Relaxed surfaces of In2AgAl2Zn2Li3S10 (P1)

Miller indices refer to the conventional cell with roughly a = 6.7 Å, b = 7.8 Å, c = 8.6 Å, alpha = 77.2°, beta = 97.3°, gamma = 73.5°. A slab's termination, or an adsorbate's site, needn't be the most stable one. Unless it was free, the lattice is the bulk crystal's, which may come from another functional.

A (011) slab (2 Ag, 4 Al, 4 In, 6 Li, 20 S and 4 Zn atoms), relaxed in r2SCAN+rVV10 with the first 14 atoms held:
40
Lattice="6.745 0 0 3.2865 9.7283 0 0 0 27.0273" pbc="T T F"
Al 1.226 2.267 11.195
Li 4.641 4.338 11.196
Li 7.931 6.102 11.241
Ag 4.621 0.316 11.283
S 1.258 2.305 13.472
S 4.697 4.2 13.555
S 8.037 6.394 13.646
S 4.474 8.257 13.633
S 4.678 0.354 13.794
Li 2.425 4.33 14.274
Zn 2.421 0.51 14.437
Zn 5.817 2.351 14.398
In 5.732 6.16 14.516
Al 9.028 8.222 14.497
S 2.563 0.11 6.996
S 5.815 2.417 7.206
S 2.255 4.169 7.234
S 5.755 5.962 7.295
Li 0.408 0.608 7.855
In 3.521 2.096 8.052
Al 6.885 4.153 8.138
Zn 6.273 8.009 8.179
Zn 3.75 5.532 8.277
S 0.205 0.48 10.283
S 6.886 7.982 10.349
S 6.882 4.098 10.415
S 3.354 6.192 10.385
S 3.374 2.384 10.529
In 4.583 8.171 11.073
S 2.402 0.795 16.733
S 6.077 2.342 16.734
S 9.042 8.189 16.691
S 5.788 6.501 16.876
In 3.753 2.758 17.131
Ag 7.186 4.465 17.244
Al 3.761 6.875 17.84
Li 0.308 0.15 17.901
S 2.738 4.762 17.977
Li 6.359 8.522 18.083
S 4.368 8.17 19.452

A (100) slab (2 Ag, 4 Al, 4 In, 6 Li, 20 S and 4 Zn atoms), relaxed in r2SCAN+rVV10 with the first 16 atoms held:
40
Lattice="7.8952 0 0 1.9051 8.3402 0 0 0 26.0917" pbc="T T F"
S 8.046 6.535 10.987
S 3.872 6.406 11.112
Zn 2.001 5.086 11.342
Ag 5.989 5.124 11.281
S 4.133 1.027 12.245
S 7.874 1.188 12.331
Al 7.956 8.221 12.483
Li 3.92 8.228 12.559
S 5.972 4.006 13.546
S 1.864 4.18 13.533
Al 7.897 2.9 13.819
Li 3.896 2.817 13.88
S 7.913 7.286 14.643
S 3.867 7.282 14.698
Zn 2.048 5.947 15.066
In 5.783 5.86 15.134
S 4.044 5.252 7.196
S 7.831 5.452 7.27
Li 1.913 4.235 7.749
Al 5.975 4.634 7.976
S 7.896 0.24 8.185
S 4.016 0.152 8.305
Zn 7.962 7.321 8.634
In 3.798 7.199 8.743
S 6.088 3.188 9.636
Li 7.998 1.797 9.911
In 3.958 1.979 9.917
S 1.92 3.285 9.92
S 8.104 1.949 15.889
S 3.85 2.068 16.184
In 5.957 0.871 16.321
Li 2.069 0.544 16.524
Ag 7.78 3.95 17.194
Zn 3.947 4.029 17.204
S 2.008 5.243 17.384
S 5.782 5.236 17.572
Al 2.074 7.261 18.37
S 7.99 8.189 18.572
Li 5.793 7.231 18.806
S 1.882 0.028 18.884

A (301) slab (6 Ag, 12 Al, 12 In, 18 Li, 60 S and 12 Zn atoms), relaxed in r2SCAN+rVV10 with the first 40 atoms held:
120
Lattice="7.8952 0 0 3.7636 27.0292 0 0 0 24.4669" pbc="T T F"
S 8.001 20.452 11.108
S 7.819 25.849 11.134
Al 6.004 8.344 11.208
S 4.086 9.513 11.245
Li 9.866 18.965 11.25
Zn 9.85 24.449 11.232
S 3.774 25.833 11.187
Li 1.945 2.763 11.3
Al 5.946 2.858 11.26
S 4.021 3.997 11.254
S 7.808 4.169 11.282
Li 1.968 8.332 11.283
Zn 1.955 13.671 11.319
Ag 5.943 13.723 11.268
S 8 15.163 11.313
In 5.903 19.225 11.316
In 5.689 24.348 11.278
S 7.827 9.65 11.367
S 3.825 15.009 11.404
S 3.815 20.438 11.38
S 6.143 1.531 13.062
S 1.915 6.912 13.141
S 5.961 6.928 13.089
Li 0.112 0.043 13.204
In 3.831 5.427 13.232
Zn 7.992 5.528 13.186
Al 7.851 10.966 13.214
S 5.926 12.105 13.208
S 1.818 12.277 13.236
Li 3.873 16.44 13.237
Al 7.909 16.452 13.162
S 5.991 17.621 13.199
Ag 7.848 21.831 13.222
In 4.044 0.304 13.27
S 1.956 1.517 13.335
Li 3.85 10.871 13.254
S 9.732 17.758 13.321
Zn 3.86 21.779 13.273
S 9.905 23.271 13.267
S 5.73 23.117 13.359
S 4.163 4.208 6.762
S 7.9 9.57 7.047
S 3.65 25.921 7.012
S 4.003 20.33 7.13
S 4.008 9.544 7.234
S 4.05 14.947 7.267
Li 6.025 2.902 7.426
S 7.954 4.339 7.357
S 7.795 15.077 7.398
Li 9.862 19.261 7.377
S 7.789 20.518 7.431
S 7.839 26.035 7.441
Li 9.812 13.781 7.548
In 2.206 3.294 7.71
In 1.902 8.293 7.774
Zn 6.041 8.548 7.796
Al 5.845 19.582 7.782
Ag 5.657 24.903 7.788
Zn 9.786 24.964 7.807
Al 5.95 14.076 7.898
Li 0.05 0.076 9.031
Ag 4.137 5.231 9.019
S 6.069 12.257 9.109
Al 4.037 0.268 9.218
Li 7.989 10.841 9.209
S 5.928 17.753 9.211
S 9.761 17.783 9.189
Li 3.783 21.664 9.167
S 2.104 1.432 9.326
Zn 7.926 5.465 9.328
In 3.939 11.022 9.3
In 3.749 16.291 9.338
Zn 7.99 16.368 9.3
Al 7.846 21.831 9.294
S 5.881 22.882 9.312
S 9.7 23.105 9.32
S 5.91 1.533 9.43
S 6.065 6.982 9.415
S 1.913 12.333 9.395
S 2.014 6.72 9.517
S 8.04 9.618 15.005
S 3.855 14.983 15.007
S 7.927 15.045 15.007
S 7.968 4.248 15.126
S 3.742 20.307 15.136
Al 9.811 24.648 15.097
Zn 2.042 2.863 15.245
Zn 2.085 13.52 15.224
In 5.807 13.548 15.227
Al 9.784 18.995 15.218
S 7.768 20.025 15.152
S 7.866 25.734 15.178
S 3.97 4.119 15.276
Li 2.049 8.103 15.326
In 5.919 8.416 15.27
S 3.856 9.68 15.328
Li 5.718 24.625 15.262
S 3.729 25.924 15.309
Ag 5.985 2.558 15.447
Li 5.63 18.784 15.395
In 7.656 22.148 16.271
Zn 3.82 22.096 16.509
Al 8.044 5.908 16.613
Al 7.755 0.704 16.686
Ag 7.916 11.401 16.727
Zn 3.888 11.426 16.794
In 7.74 16.82 16.817
S 9.762 23.254 16.94
Li 3.91 0.385 16.978
Li 3.877 5.671 17.04
S 1.816 1.541 17.134
S 6.072 6.801 17.088
Li 3.868 16.115 17.062
S 9.919 17.796 17.112
S 5.684 23.106 17.221
S 1.885 6.855 17.349
S 2.064 12.625 17.286
S 5.809 12.491 17.404
S 5.673 17.586 17.488
S 5.943 1.344 17.615

A (01-1) slab (3 Ag, 6 Al, 6 In, 9 Li, 30 S and 6 Zn atoms), relaxed in r2SCAN+rVV10 with the first 24 atoms held:
60
Lattice="6.745 0 0 -1.2827 12.8047 0 0 0 28.5375" pbc="T T F"
Al 5.461 3.56 11.455
S 5.603 1.327 11.681
Li 3.358 0.552 12.028
S 2.131 10.998 12.177
Li -0.14 10.301 12.393
Ag 4.341 6.97 12.876
S -0.074 7.944 12.919
S 4.397 4.482 13.217
Zn 2.141 3.863 13.45
S 2.073 1.594 13.724
Li 6.648 0.72 13.786
In 3.166 10.282 14.239
S 5.471 11.173 14.366
Al 0.945 7.294 14.801
S 3.101 7.924 14.862
S 0.977 5.038 15.114
Zn 5.536 4.124 15.273
S 5.615 1.84 15.543
In 3.301 1.178 15.774
S 1.908 11.412 16.214
Al -0.282 10.55 16.283
S -0.14 8.318 16.509
Li 4.36 7.543 16.857
S 4.416 5.184 17.005
S 1.315 4.245 7.331
Li 1.101 6.509 7.475
Li 5.993 3.106 7.715
S 5.935 0.799 7.85
S 2.118 10.273 8.276
Ag 2.482 12.72 8.523
S -0.299 7.567 8.977
Zn 0.138 9.851 9.116
In 2.205 3.294 9.297
Li 4.46 6.452 9.272
S 4.553 4.139 9.511
Al 6.661 0.369 9.835
S 2.101 0.993 10.056
Zn 3.181 10.005 10.267
S 5.374 10.924 10.41
S 3.257 7.692 10.756
In 0.986 6.901 10.943
S 0.921 4.397 11.429
Li 2.135 4.472 17.124
Ag 6.583 1.335 17.763
S 2.268 2.12 17.817
S 5.408 11.522 18.044
Zn 3.131 10.957 18.257
S 2.995 8.646 18.508
Li 0.826 7.789 18.717
In 5.481 4.187 18.944
S 0.92 5.407 19.126
Al 3.239 1.411 19.725
Zn 0.044 10.833 19.717
S 5.422 1.977 19.912
S 2 11.95 20.035
In 4.492 7.857 20.153
Al 2.311 4.409 20.479
S -0.174 8.838 20.756
S 4.214 5.515 20.936
S 2.093 2.471 21.356
